Relaxed structures: amorphous Ta55Mg45 oxide

A learned potential made each cell by melting and quenching, and DFT then relaxed it at 0 K.

A cell of the glass, with its volume free (Mg16O66Ta20), relaxed in r2SCAN+rVV10:
102
Lattice="10.8214 0 0 0 10.8214 0 0 0 10.8214" pbc="T T T"
O 7.121 5.656 0.115
O 5.136 0.084 0.195
O 3.333 2.544 0.183
O 8.968 3.85 0.409
O 5.976 8.247 0.512
Ta 7.767 9.107 0.535
O 2.278 4.901 0.642
Ta 9.162 5.767 0.598
Mg 0.708 9.76 0.552
Mg 3.869 9.127 0.75
O 0.114 6.301 0.841
Ta 1.63 3.199 0.999
O 9.589 9.831 0.976
Ta 5.607 6.369 1.055
O 8.532 7.539 1.341
Ta 1.963 6.713 1.417
O 5.312 4.527 1.759
O 1.57 8.518 1.808
O 7.341 10.42 1.807
O 9.226 1.594 1.947
O 3.916 7.021 1.905
Mg 5.517 0.156 2.199
O 2.047 1.936 2.379
O 0.297 3.928 2.398
O 8.606 5.377 2.494
Mg 8.975 3.422 2.557
Ta 9.329 10.72 2.74
O 6.371 7.02 2.848
O 4.112 9.673 2.8
O 0.309 10.624 2.853
O 4.612 1.726 3.088
O 1.674 6.016 3.121
Ta 5.347 3.496 3.292
Mg 2.029 9.705 3.25
O 7.152 3.145 3.412
Ta 8.243 6.994 3.502
Mg 4.732 7.96 3.563
O 3.305 4.034 3.816
O 8.547 8.904 3.823
Ta 0.358 4.908 4.12
Ta 2.629 2.143 4.188
O 10.156 6.572 4.172
O 6.389 10.72 4.375
O 2.41 0.291 4.6
O 9.532 3.847 4.582
Mg 4.549 0.242 4.728
O 9.052 0.478 4.661
O 1.078 2.931 4.848
O 5.438 4.643 4.828
O 1.358 8.783 4.91
Mg 7.55 4.247 5.101
O 7.651 6.25 5.083
Mg 10.224 1.988 5.176
O 4.081 7.006 5.169
Ta 3.542 5.263 5.37
O 4.015 2.062 5.571
O 1.61 5.345 5.558
Ta 7.689 10.116 5.583
Mg 10.57 7.832 5.74
O 3.941 9.658 5.897
O 6.395 8.648 6.053
Ta 1.956 9.897 6.286
O 6.838 2.966 6.466
O 8.944 8.892 6.594
O 0.872 0.629 6.683
O 9.672 6.242 6.785
Mg 7.771 7.252 6.774
O 9.656 2.003 6.993
O 3.908 4.508 7.085
O 7.43 0.363 7.165
Mg 4.897 2.688 7.224
Ta 4.755 8.43 7.199
O 0.643 8.744 7.274
Ta 7.988 2.253 7.728
O 6.128 6.693 7.751
O 3.555 6.973 7.883
O 0.473 3.649 8
O 2.881 9.323 7.983
Ta 10.214 5.258 8.214
Ta 0.554 1.765 8.283
O 8.625 3.995 8.393
Ta 4.868 5.56 8.518
Mg 9.759 9.557 8.457
O 4.928 1.277 8.605
O 1.018 6.208 8.598
O 5.428 9.306 8.578
O 2.322 1.436 8.68
O 5.776 3.95 8.786
Ta 1.726 7.942 8.885
Mg 6.417 0.083 9.162
O 10.194 0.632 9.22
O 7.635 1.841 9.604
O 9.283 6.246 9.555
O 7.984 9.61 9.59
O 0.281 8.762 9.746
Mg 7.303 3.874 10.028
Ta 3.68 0.988 10.059
O 4.566 5.982 10.302
O 0.496 2.524 10.509
O 2.686 7.715 10.487
Mg 9.392 1.833 10.772
O 2.51 10.496 10.82

A cell of the glass, with its volume free (Mg16O66Ta20), relaxed in r2SCAN+rVV10:
102
Lattice="11.0351 0 0 0 11.0351 0 0 0 11.0351" pbc="T T T"
O 9.315 5.125 0.046
Mg 2.504 3.689 0.056
O 7.956 2.131 0.35
Ta 6.297 5.999 0.365
O 4.722 6.932 0.513
O 7.686 10.616 0.549
O 0.93 9.889 0.722
Ta 9.327 3.465 0.948
O 1.888 2.03 1.01
Mg 9.022 6.932 1.138
Ta 3.202 0.315 1.187
O 4.706 1.34 1.18
O 5.759 4.297 1.281
O 2.036 7.315 1.487
O 10.089 0.921 1.554
Mg 6.426 2.212 1.583
Ta 0.373 8.352 1.597
O 3.795 9.689 1.606
O 9.394 8.875 1.766
O 11.029 3.561 1.852
O 3.025 4.452 1.852
Mg 1.185 5.365 1.99
O 7.395 6.313 2.042
Mg 3.953 7.863 2.211
O 10.547 6.488 2.309
Ta 0.601 1.722 2.358
O 8.314 3.794 2.417
Ta 7.877 9.936 2.36
O 1.93 0.336 2.788
O 7.228 0.647 2.81
O 6.513 8.744 2.792
Ta 4.564 4.474 2.873
O 4.935 6.316 3.162
O 5.762 2.829 3.411
O 0.514 8.507 3.519
Ta 6.94 6.872 3.847
O 1.263 5.547 3.944
Mg 1.928 9.784 3.916
O 0.629 2.403 4.146
O 3.55 8.692 4.085
O 8.745 7.046 4.233
O 8.73 9.883 4.16
Mg 8.427 4.171 4.332
Ta 10.757 6.568 4.316
O 5.336 0.077 4.543
Ta 6.678 1.568 4.548
O 8.478 2.198 4.579
O 3.777 4.067 4.559
O 6.746 5.191 4.72
Mg 1.828 3.93 4.913
Ta 4.923 9.394 5.085
O 10.042 4.937 5.197
O 6.246 8.075 5.262
Mg 10.197 2.184 5.526
O 1.842 10.709 5.533
Mg 5.344 4.207 5.752
O 0.2 7.264 6.019
Ta 8.819 10.16 5.988
O 6.205 2.561 6.07
O 7.399 0.27 6.226
O 10.339 0.151 6.27
O 1.736 4.742 6.709
O 4.327 9.642 6.815
O 0.578 2.241 7.014
Mg 10.872 5.43 6.978
Ta 1.293 0.354 7.111
O 9.037 2.75 7.133
O 8.524 8.814 7.223
O 3.419 7.306 7.306
Mg 1.483 8 7.261
O 4.587 4.654 7.42
O 3.045 1.059 7.614
Mg 7.306 1.834 7.574
Ta 3.007 5.544 7.833
O 1.352 9.708 8.019
Ta 10.284 2.375 8.487
Ta 4.614 8.78 8.536
O 1.128 6.513 8.587
O 6.335 8.024 8.644
O 5.775 2.069 8.737
O 10.65 4.299 8.676
O 9.411 6.772 8.709
O 0.219 0.692 8.969
O 8.609 1.14 8.968
Ta 4.166 1.141 9.1
Ta 8.274 8.202 9.116
Mg 5.093 3.912 9.198
O 5.128 10.444 9.2
O 3.342 5.25 9.667
O 3.244 8.408 9.706
O 6.43 5.109 9.828
O 9.19 9.705 9.805
O 3.62 2.741 9.893
Ta 10.858 5.878 9.878
Mg 1.252 10.22 9.88
O 2.896 0.18 10.324
O 10.208 2.392 10.474
Ta 9.041 0.563 10.702
Mg 2.882 6.818 10.781
O 7.655 7.41 10.79
O 1.139 5.156 11.012
O 10.708 7.471 10.962

A cell of the glass, with its volume free (Mg17O67Ta20), relaxed in r2SCAN+rVV10:
104
Lattice="10.6964 0 0 0 10.6964 0 0 0 10.6964" pbc="T T T"
O 7.184 0.478 0.04
O 9.376 5.22 0.294
O 4.755 9.891 0.459
O 4.036 5.072 0.661
Ta 5.314 1.129 0.825
O 5.944 6.944 0.945
Mg 7.664 9.462 0.868
O 0.571 0.966 0.998
O 8.452 7.546 1.149
O 3.491 1.566 1.323
O 5.837 3.031 1.267
O 0.824 3.576 1.325
Ta 5.88 5.01 1.329
O 8.918 2.52 1.434
Mg 2.905 3.538 1.463
O 0.283 8.177 1.509
Ta 4.327 8.268 1.587
Ta 9.769 4.202 1.839
Mg 2.05 0.483 2.187
O 2.86 9.386 2.222
O 7.729 4.664 2.264
Mg 9.801 0.892 2.414
O 6.1 0.76 2.468
O 8.858 9.761 2.51
O 3.207 6.906 2.609
Mg 7.272 2.469 2.712
Ta 9.365 8.01 2.83
O 10.243 5.82 3.01
Mg 1.639 8.032 2.974
O 5.491 8.72 2.966
O 5.427 5.609 3.186
O 3.166 3.931 3.309
O 0.744 0.959 3.678
O 10.202 3.398 3.741
O 7.991 7.263 3.826
Mg 5.228 10.525 3.942
O 8.425 1.272 3.954
Ta 3.628 5.549 3.977
Mg 7.264 5.303 4.051
O 6.468 3.446 4.235
O 0.079 8.21 4.19
Mg 6.316 7.97 4.646
Ta 10.669 4.988 4.738
O 1.765 5.847 4.711
O 4.515 1.522 4.751
O 3.77 9.768 5.111
O 6.766 9.867 5.113
Ta 0.282 1.859 5.294
O 8.759 4.831 5.361
O 4.255 6.999 5.356
Ta 8.058 0.439 5.573
Ta 5.413 2.921 5.632
O 9.762 10.147 5.613
O 4.308 4.657 5.729
O 6.684 6.299 5.739
O 0.922 3.616 5.753
Mg 3.329 0.753 6.151
Ta 10.461 8.49 6.245
O 6.799 1.74 6.332
O 9.403 1.93 6.333
O 1.754 8.072 6.262
O 1.409 0.898 6.415
O 10.435 6.341 6.353
Ta 3.619 8.571 6.501
Mg 1.851 6.102 6.728
O 8.612 7.956 6.695
Ta 8.378 6.022 6.866
O 6.372 4.206 7.031
O 3.935 2.376 7.082
Ta 5.247 5.93 7.074
O 5.436 8.187 7.085
Mg 8.051 3.083 7.23
O 7.977 10.437 7.717
O 3.293 9.961 7.797
O 3.522 6.789 7.86
Mg 7.112 8.674 7.876
O 0.1 9.04 7.98
O 8.916 4.744 8.12
O 6.922 6.495 8.214
O 1.672 5.151 8.346
Mg 1.263 10.674 8.263
O 4.395 4.697 8.65
Ta 3.738 2.826 8.867
O 7.959 2.229 8.962
O 10.43 0.97 9.15
O 2.274 1.518 9.104
Ta 8.565 0.513 9.311
Mg 10.607 5.345 9.283
O 9.447 7.143 9.324
O 10.376 3.405 9.636
O 5.069 1.862 9.651
Ta 2.94 5.846 9.694
Mg 3.517 9.371 9.664
O 7.046 8.511 9.823
Mg 8.418 3.733 9.996
O 1.596 9.483 9.985
O 2.476 3.677 10.177
O 1.238 6.654 10.235
Ta 7.727 6.815 10.245
Ta 0.876 2.239 10.328
Ta 0.134 8.402 10.297
O 6.914 5.007 10.362
O 3.683 7.541 10.422
O 9.4 9.69 10.439

A cell of the glass, with its volume free (Mg16O66Ta20), relaxed in r2SCAN+rVV10:
102
Lattice="10.688 0 0 0 10.688 0 0 0 10.688" pbc="T T T"
Ta 6.52 10.62 0.148
O 5.879 6.267 0.205
O 9.307 3.103 0.655
O 1.394 10.6 0.669
O 5.902 9.003 0.786
O 1.69 2.775 0.883
O 10.476 5.34 1.141
Mg 7.17 7.449 1.194
O 8.924 8.594 1.198
Mg 8.722 1.423 1.546
Mg 10.541 7.401 1.628
O 3.293 0.877 1.85
O 3.877 7.749 1.815
Ta 2.861 9.496 1.778
Mg 3.623 3.573 1.943
O 7.04 0.591 2.154
Ta 1.191 1.331 2.186
O 1.516 8.261 2.22
O 8.339 6.038 2.309
O 10.186 0.506 2.406
Ta 9.261 4.315 2.405
O 4.92 4.923 2.502
O 7.865 3.067 2.741
O 2.208 4.892 2.702
O 0.102 2.994 2.809
Mg 2.633 6.796 3.115
O 6.419 7.443 3.13
O 5.069 2.352 3.233
O 4.162 9.772 3.329
O 2.392 2.486 3.489
O 1.828 0.013 3.556
O 10.096 7.768 3.594
Ta 3.827 0.97 3.787
Ta 6.853 1.712 3.824
Ta 5.438 5.902 3.91
Mg 9.499 10.013 3.896
Ta 8.3 7.189 4.047
Ta 1.225 4.152 4.097
O 9.975 4.809 4.086
Mg 5.82 9.1 4.246
O 7.835 8.984 4.414
O 4.086 6.995 4.488
O 8.59 1.043 4.57
O 1.344 6.193 4.63
O 5.668 0.445 4.799
O 7.208 5.741 4.825
O 7.15 2.876 5.346
O 0.207 2.58 5.537
O 5.021 4.654 5.483
Ta 0.416 7.549 5.548
O 10.611 9.501 5.52
O 3.226 1.044 5.626
Mg 1.716 10.358 5.56
O 2.358 4.01 5.684
O 9.213 7.009 5.748
O 2.316 8.512 5.853
Ta 9.058 2.438 6
Mg 6.84 4.588 6.417
O 5.54 8.826 6.465
Mg 4.937 0.522 6.739
Mg 1.863 2.189 6.653
O 8.776 4.104 6.843
Ta 3.753 4.732 6.87
Ta 3.665 8.383 7.24
O 3.174 6.41 7.348
O 0.378 6.818 7.283
Mg 10.101 10.217 7.269
O 1.275 0.381 7.436
O 9.072 1.238 7.411
Mg 9.214 5.972 7.383
O 7.183 6.505 7.572
O 5.679 1.909 7.796
O 3.012 3.27 7.94
O 3.686 10.166 7.857
Ta 6.849 8.358 7.992
O 8.692 8.989 7.959
O 5.28 4.597 8.093
O 2.129 8.514 8.517
O 5.009 7.838 8.746
Mg 1.471 6.753 8.996
O 6.461 10.026 9.01
Mg 9.549 1.31 9.305
O 0.223 2.663 9.301
Ta 5.455 2.916 9.305
O 9.042 5.372 9.267
O 10.598 10.214 9.289
Ta 1.951 10.306 9.26
Mg 6.989 5.58 9.412
O 2.759 1.308 9.505
O 1.26 4.841 9.473
Ta 2.246 3.103 9.795
O 7.063 3.588 9.756
O 7.684 7.741 9.803
Ta 9.308 8.827 10.05
Ta 10.236 4.353 10.185
O 3.014 6.485 10.196
O 10.684 7.619 10.173
O 8.44 0.264 10.549
O 3.947 3.638 10.505
O 5.443 1.409 10.589
O 3.372 9.361 10.573
Ta 4.432 7.449 10.679

A cell of the glass, with its volume free (Mg16O66Ta20), relaxed in r2SCAN+rVV10:
102
Lattice="11.0634 0 0 0 11.0634 0 0 0 11.0634" pbc="T T T"
O 6.136 3.847 0.044
O 4.909 1.381 0.378
O 6.254 9.524 0.415
Ta 4.706 10.569 0.605
O 9.668 0.386 0.743
Mg 6.473 7.738 1.118
O 3.343 9.33 1.089
O 2.23 1.947 1.299
O 8.59 4.343 1.336
O 10.089 6.459 1.304
O 0.884 9.725 1.542
O 1.781 6.294 1.593
Ta 0.333 7.681 1.643
Ta 6.773 4.406 1.701
O 6.084 6.037 1.915
Mg 10.337 10.626 2.274
O 9.829 8.693 2.533
O 5.321 10.862 2.522
Mg 2.604 9.462 2.948
O 6.985 8.564 2.951
Ta 2.517 2.114 3.109
O 1.895 3.998 3.065
O 1.41 7.837 3.423
Mg 6.087 1.505 3.477
O 4.293 2.475 3.463
O 6.686 3.57 3.454
Ta 2.185 5.778 3.469
O 8.031 0.983 3.63
O 4.02 5.569 3.625
O 2.425 0.217 3.693
O 4.217 8.739 3.838
O 8.349 6.284 3.941
Ta 8.67 8.06 3.892
O 10.755 0.277 3.963
Ta 5.788 9.726 4.032
O 9.778 3.175 4.476
Mg 4.962 4.048 4.511
Mg 8.289 4.468 4.612
O 0.568 5.727 4.647
O 1.377 2.229 4.721
Ta 9.372 1.391 4.816
Mg 4.599 7.055 5.017
O 5.753 0.24 5.086
O 7.943 9.529 5.059
O 10.131 8.037 5.174
Ta 1.284 0.342 5.424
O 2.7 6.664 5.443
Mg 0.485 3.86 5.479
Ta 0.868 7.655 5.456
O 1.503 9.45 5.584
O 5.703 5.515 5.714
O 5.753 8.48 5.763
O 5.159 2.996 6.269
O 10.714 0.673 6.352
O 8.274 1.722 6.378
O 2.296 4.193 6.615
O 8.029 4.375 6.577
Mg 6.329 1.36 6.718
Ta 7.176 9.119 6.809
O 2.227 1.013 6.895
O 10.601 3.354 7.179
Ta 6.147 4.501 7.237
O 0.977 7.008 7.233
O 8.527 7.94 7.346
Mg 3.374 2.621 7.395
Ta 2.734 5.808 7.458
O 3.954 7.391 7.542
O 6.888 10.741 7.638
Ta 8.904 3.023 7.872
Mg 0.487 1.573 8.041
O 6.842 2.861 8.233
O 4.383 4.86 8.19
O 6.878 5.783 8.593
O 6.317 8.355 8.585
O 9.686 1.459 8.812
O 4.378 2.129 9.049
Mg 0.565 7.214 9.096
O 2.024 5.855 9.201
Ta 7.99 7.242 9.161
Ta 4.298 8.259 9.178
O 1.732 2.42 9.282
O 9.793 6.506 9.408
O 2.422 8.735 9.391
O 8.872 3.99 9.537
O 4.716 10.084 9.631
Mg 6.688 10.106 9.573
O 8.596 9.321 9.703
O 0.209 10.579 9.72
Mg 6.161 2.171 10.005
Ta 9.24 0.052 10.091
O 7.481 0.735 10.15
Mg 4.891 5.092 10.158
Ta 3.114 2.228 10.476
O 4.699 7.037 10.48
O 2.792 0.2 10.653
Ta 1.579 9.849 10.732
Ta 9.576 5.135 10.916
O 0.609 7.985 10.876
O 3.44 4.042 10.988
O 0.136 4.419 11
Mg 1.898 5.13 11.044
O 7.749 6.834 10.964

A cell of the glass, with its volume free (Mg17O67Ta20), relaxed in r2SCAN+rVV10:
104
Lattice="10.978 0 0 0 10.978 0 0 0 10.978" pbc="T T T"
Ta 2.34 4.81 0.04
O 7.213 2.533 0.125
O 1.48 3.158 0.116
O 10.708 7.269 0.168
O 6.187 8.341 0.153
Mg 1.288 8.585 0.32
O 1.143 0.654 0.435
O 3.239 8.576 0.361
O 10.035 4.111 0.692
Ta 10.939 2.036 0.948
Ta 5.503 3.329 1.152
Ta 10.075 5.907 1.322
O 8.209 6.256 1.274
O 3.768 4.064 1.454
O 1.736 5.739 1.525
O 8.728 9.232 1.539
Mg 7.653 1.15 1.556
O 9.535 1.373 2.075
O 0.719 8.97 2.11
O 5.875 1.727 2.219
Mg 6.637 6.344 2.522
O 0.817 2.875 2.624
O 6.398 4.258 2.556
Mg 3.156 5.301 2.922
O 4.585 6.743 2.887
O 10.433 5.907 3.102
O 4.791 10.136 3.077
O 6.718 8.268 3.325
O 7.378 0.048 3.388
Ta 8.307 9.452 3.393
O 1.495 0.324 3.829
O 3.684 1.804 3.824
Ta 4.543 8.406 3.802
Ta 0.935 9.494 3.779
Ta 5.278 0.84 3.903
O 8.781 3.341 3.942
O 10 10.245 3.901
Ta 1.731 2.212 4.111
O 2.706 8.643 4.063
Mg 9.407 1.377 4.206
Mg 10.466 4.347 4.276
O 7.456 5.844 4.268
Ta 7.11 4.017 4.414
O 2.46 4.118 4.41
O 6.434 2.209 4.691
O 5.076 4.504 4.916
O 8.613 8.347 5.011
O 0.038 2.47 5.094
O 0.292 8.213 5.103
Mg 6.937 7.348 5.26
O 5.196 8.203 5.563
O 5.261 0.201 5.731
O 8.43 0.607 5.925
O 10.318 5.565 5.934
Ta 3.704 3.926 6.023
O 2.313 1.939 6.069
Ta 9.914 7.547 6.172
O 7.637 3.849 6.433
Mg 6.638 1.765 6.586
O 4.624 2.475 6.795
O 7.994 6.647 6.805
O 3.011 10.174 6.847
O 1.907 4.198 6.994
Mg 5.169 9.637 7.037
Mg 0.463 2.314 7.081
Ta 3.378 0.925 7.341
O 1.634 7.118 7.29
O 4.321 5.17 7.362
O 9.762 8.984 7.399
Ta 8.831 4.918 7.454
Ta 8.781 10.79 7.554
O 7.106 9.572 7.667
O 10.472 0.669 7.75
Ta 0.861 5.539 7.773
O 10.365 3.853 7.866
O 10.118 6.553 8.092
Mg 2.238 8.822 8.054
Mg 7.208 7.738 8.184
O 7.609 1.196 8.384
O 4.929 0.503 8.52
O 4.196 8.679 8.629
O 2.135 1.231 8.7
O 5.986 3.19 8.833
Ta 4.988 4.804 9.106
O 5.928 6.58 9.089
O 8.206 4.862 9.203
Mg 10.255 8.155 9.331
O 0.944 9.241 9.458
Mg 0.214 0.159 9.569
O 1.222 5.476 9.6
Ta 6.159 1.445 9.705
O 3.527 3.756 9.697
O 9.237 10.152 9.736
O 8.299 7.769 9.778
Mg 8.847 3.334 10.248
O 10.041 1.836 10.291
O 3.76 6.118 10.284
Ta 4.528 7.895 10.267
Mg 2.725 1.755 10.51
Mg 7.361 6.154 10.486
Ta 7.922 9.335 10.828
O 4.674 1.829 10.914
O 6.909 10.968 10.893
O 5.954 4.814 10.962
